Relaxed structures from a DFT study of SiCl4 adsorbed on Ge(111), with one H on each top Ge atom

They can include metastable forms and reference structures, such as a clean host or a free molecule. Learned potentials proposed many of the starting structures, and made any amorphous part.

A slab (Cl4Ge54H18Si), relaxed in r2SCAN+rVV10 with the first 27 atoms held:
77
Lattice="11.9997 0 0 -5.9999 10.3921 0 0 0 31" pbc="T T F"
H 0 0 5
H 4 0 5
H 8 0 5
H -2 3.464 5
H 2 3.464 5
H 6 3.464 5
H -4 6.928 5
H 0 6.928 5
H 4 6.928 5
Ge 0 0 6.541
Ge 4 0 6.541
Ge 8 0 6.541
Ge -2 3.464 6.541
Ge 2 3.464 6.541
Ge 6 3.464 6.541
Ge -4 6.928 6.541
Ge 0 6.928 6.541
Ge 4 6.928 6.541
Ge 0 2.309 7.358
Ge 4 2.309 7.358
Ge 8 2.309 7.358
Ge -2 5.773 7.358
Ge 2 5.773 7.358
Ge 6 5.773 7.358
Ge -4 9.237 7.358
Ge 0 9.237 7.358
Ge 4 9.237 7.358
Ge 0.002 2.308 9.795
Ge 4.001 2.309 9.794
Ge 8.003 2.309 9.795
Ge -1.998 5.771 9.795
Ge 2.003 5.771 9.794
Ge 6.002 5.772 9.796
Ge -3.999 9.236 9.795
Ge 0.002 9.236 9.79
Ge 4.003 9.236 9.794
Ge 2.003 1.152 10.612
Ge 6.003 1.151 10.605
Ge 10.004 1.152 10.613
Ge 0.004 4.616 10.612
Ge 4.003 4.616 10.616
Ge 8.003 4.616 10.615
Ge -1.995 8.081 10.605
Ge 2.002 8.081 10.604
Ge 6.004 8.08 10.616
Ge 6.005 1.149 13.042
Ge -1.993 8.081 13.042
Ge 2.002 8.081 13.04
Ge 2.006 1.151 13.053
Ge 10.005 1.151 13.053
Ge 0.005 4.616 13.053
Ge 4.006 4.616 13.057
Ge 8.004 4.616 13.057
Ge 6.005 8.079 13.057
Ge -1.993 3.46 13.837
Ge 2.006 3.46 13.837
Ge 6.006 3.453 13.83
Ge -3.987 6.928 13.83
Ge 0.006 6.926 13.83
Ge 3.998 6.928 13.828
Ge -5.993 10.388 13.837
Ge -1.992 10.387 13.83
Ge 2.004 10.387 13.83
H 0.009 0 15.38
H 6.01 3.423 15.368
H -1.988 3.457 15.38
H 2.004 3.456 15.38
H -3.959 6.94 15.368
H 0.01 6.93 15.372
H 3.973 6.943 15.366
H -1.986 10.383 15.372
H 2.003 10.382 15.372
Cl 4.328 4.832 17.598
Cl 7.633 4.834 17.637
Cl 5.98 7.696 17.594
Si 5.972 5.793 18.281
Cl 5.947 5.811 20.302

A slab (Cl4Ge54H18Si), relaxed in r2SCAN+rVV10 with the first 27 atoms held:
77
Lattice="11.9997 0 0 -5.9999 10.3921 0 0 0 31" pbc="T T F"
H 0 0 5
H 4 0 5
H 8 0 5
H -2 3.464 5
H 2 3.464 5
H 6 3.464 5
H -4 6.928 5
H 0 6.928 5
H 4 6.928 5
Ge 0 0 6.541
Ge 4 0 6.541
Ge 8 0 6.541
Ge -2 3.464 6.541
Ge 2 3.464 6.541
Ge 6 3.464 6.541
Ge -4 6.928 6.541
Ge 0 6.928 6.541
Ge 4 6.928 6.541
Ge 0 2.309 7.358
Ge 4 2.309 7.358
Ge 8 2.309 7.358
Ge -2 5.773 7.358
Ge 2 5.773 7.358
Ge 6 5.773 7.358
Ge -4 9.237 7.358
Ge 0 9.237 7.358
Ge 4 9.237 7.358
Ge 0.002 2.307 9.794
Ge 4.003 2.31 9.796
Ge 8.003 2.307 9.794
Ge -1.997 5.772 9.793
Ge 2.005 5.77 9.796
Ge 6.001 5.77 9.796
Ge -3.997 9.235 9.793
Ge 0.002 9.235 9.793
Ge 4.003 9.236 9.794
Ge 2.005 1.151 10.608
Ge 6.004 1.15 10.607
Ge 10.004 1.152 10.612
Ge 0.003 4.617 10.608
Ge 4.004 4.616 10.625
Ge 8.005 4.617 10.607
Ge -1.996 8.08 10.612
Ge 2.003 8.08 10.608
Ge 6.005 8.08 10.609
Ge 2.005 1.149 13.047
Ge 6.007 1.149 13.045
Ge 0.005 4.615 13.046
Ge 8.008 4.615 13.045
Ge 2.005 8.08 13.046
Ge 6.006 8.08 13.047
Ge 10.006 1.151 13.053
Ge 4.006 4.614 13.072
Ge -1.994 8.079 13.053
Ge -1.992 3.461 13.832
Ge 1.999 3.455 13.832
Ge 6.017 3.454 13.83
Ge -3.994 6.922 13.832
Ge 0.009 6.922 13.832
Ge 4.007 6.932 13.832
Ge -5.992 10.387 13.833
Ge -1.993 10.389 13.832
Ge 2.006 10.386 13.832
H 1.969 3.435 15.37
H 6.055 3.432 15.367
H -1.991 3.463 15.374
H -3.992 6.92 15.375
H 0.012 6.92 15.376
H 4.009 6.968 15.371
H -5.986 10.384 15.375
H -1.99 10.388 15.375
H 2.005 10.384 15.375
Cl 4.042 2.674 17.582
Cl 2.39 5.537 17.628
Cl 5.695 5.538 17.593
Si 4.05 4.576 18.272
Cl 4.074 4.555 20.293

A slab (Cl4Ge54H18Si), relaxed in r2SCAN+rVV10 with the first 27 atoms held:
77
Lattice="11.9997 0 0 -5.9999 10.3921 0 0 0 31" pbc="T T F"
H 0 0 5
H 4 0 5
H 8 0 5
H -2 3.464 5
H 2 3.464 5
H 6 3.464 5
H -4 6.928 5
H 0 6.928 5
H 4 6.928 5
Ge 0 0 6.541
Ge 4 0 6.541
Ge 8 0 6.541
Ge -2 3.464 6.541
Ge 2 3.464 6.541
Ge 6 3.464 6.541
Ge -4 6.928 6.541
Ge 0 6.928 6.541
Ge 4 6.928 6.541
Ge 0 2.309 7.358
Ge 4 2.309 7.358
Ge 8 2.309 7.358
Ge -2 5.773 7.358
Ge 2 5.773 7.358
Ge 6 5.773 7.358
Ge -4 9.237 7.358
Ge 0 9.237 7.358
Ge 4 9.237 7.358
Ge 0.003 2.308 9.795
Ge 4.002 2.308 9.795
Ge 8.003 2.308 9.795
Ge -1.999 5.772 9.793
Ge 2.003 5.771 9.795
Ge 6.003 5.772 9.793
Ge -3.997 9.234 9.793
Ge 0.003 9.236 9.795
Ge 4.002 9.236 9.795
Ge 2.004 1.149 10.609
Ge 6.004 1.152 10.612
Ge 10.004 1.152 10.612
Ge 0.001 4.618 10.608
Ge 4.006 4.617 10.61
Ge 8.004 4.616 10.612
Ge -1.996 8.08 10.612
Ge 2.004 8.08 10.612
Ge 6.004 8.08 10.612
Ge 2.006 1.147 13.048
Ge 0.002 4.617 13.046
Ge 4.009 4.617 13.049
Ge 6.006 1.151 13.052
Ge 10.006 1.151 13.052
Ge 8.006 4.615 13.052
Ge -1.994 8.079 13.052
Ge 2.006 8.079 13.052
Ge 6.005 8.079 13.052
Ge -1.993 3.46 13.835
Ge 2.006 3.46 13.805
Ge 6.008 3.459 13.835
Ge -3.993 6.924 13.834
Ge 0.007 6.923 13.835
Ge 4.007 6.924 13.836
Ge -5.993 10.388 13.836
Ge -1.992 10.387 13.835
Ge 2.007 10.388 13.835
H 2.003 3.461 15.339
H -1.99 3.459 15.377
H 6.014 3.456 15.377
H -3.991 6.922 15.377
H 0.009 6.921 15.377
H 4.01 6.926 15.378
H -5.991 10.385 15.378
H -1.987 10.383 15.377
H 2.009 10.386 15.377
Cl 2.097 1.534 17.671
Cl 0.405 4.377 17.742
Cl 3.713 4.421 17.65
Si 2.09 3.438 18.355
Cl 2.148 3.42 20.376

A slab (Cl4Ge54H18Si), relaxed in r2SCAN+rVV10 with the first 27 atoms held:
77
Lattice="11.9997 0 0 -5.9999 10.3921 0 0 0 31" pbc="T T F"
H 0 0 5
H 4 0 5
H 8 0 5
H -2 3.464 5
H 2 3.464 5
H 6 3.464 5
H -4 6.928 5
H 0 6.928 5
H 4 6.928 5
Ge 0 0 6.541
Ge 4 0 6.541
Ge 8 0 6.541
Ge -2 3.464 6.541
Ge 2 3.464 6.541
Ge 6 3.464 6.541
Ge -4 6.928 6.541
Ge 0 6.928 6.541
Ge 4 6.928 6.541
Ge 0 2.309 7.358
Ge 4 2.309 7.358
Ge 8 2.309 7.358
Ge -2 5.773 7.358
Ge 2 5.773 7.358
Ge 6 5.773 7.358
Ge -4 9.237 7.358
Ge 0 9.237 7.358
Ge 4 9.237 7.358
Ge 0.002 2.308 9.795
Ge 4.002 2.308 9.795
Ge 8.002 2.308 9.795
Ge -1.996 5.772 9.793
Ge 2.001 5.772 9.793
Ge 6.002 5.771 9.795
Ge -3.998 9.236 9.795
Ge 0.002 9.234 9.793
Ge 4.002 9.236 9.795
Ge 6.004 1.149 10.609
Ge 2.004 1.152 10.612
Ge 10.003 1.152 10.612
Ge 0.004 4.616 10.612
Ge 4.001 4.618 10.61
Ge 8.006 4.618 10.609
Ge -1.996 8.08 10.612
Ge 2.004 8.081 10.612
Ge 6.004 8.08 10.612
Ge 6.005 1.147 13.047
Ge 4.002 4.618 13.049
Ge 8.009 4.617 13.047
Ge 2.005 1.151 13.052
Ge 10.005 1.151 13.052
Ge 0.006 4.615 13.052
Ge -1.995 8.079 13.052
Ge 2.005 8.08 13.052
Ge 6.005 8.079 13.052
Ge -1.993 3.459 13.835
Ge 2.007 3.459 13.836
Ge 6.007 3.46 13.805
Ge -3.994 6.924 13.836
Ge 0.007 6.924 13.834
Ge 4.007 6.925 13.835
Ge -5.993 10.388 13.835
Ge -1.994 10.388 13.835
Ge 2.007 10.388 13.836
H 6.013 3.456 15.339
H -1.989 3.458 15.377
H 2.006 3.457 15.378
H -3.991 6.923 15.378
H 0.009 6.923 15.377
H 4.008 6.928 15.377
H -5.991 10.386 15.377
H -1.993 10.384 15.377
H 2.009 10.387 15.378
Cl 5.918 1.568 17.704
Cl 7.659 4.382 17.706
Cl 4.352 4.483 17.66
Si 5.967 3.483 18.358
Cl 5.939 3.498 20.379
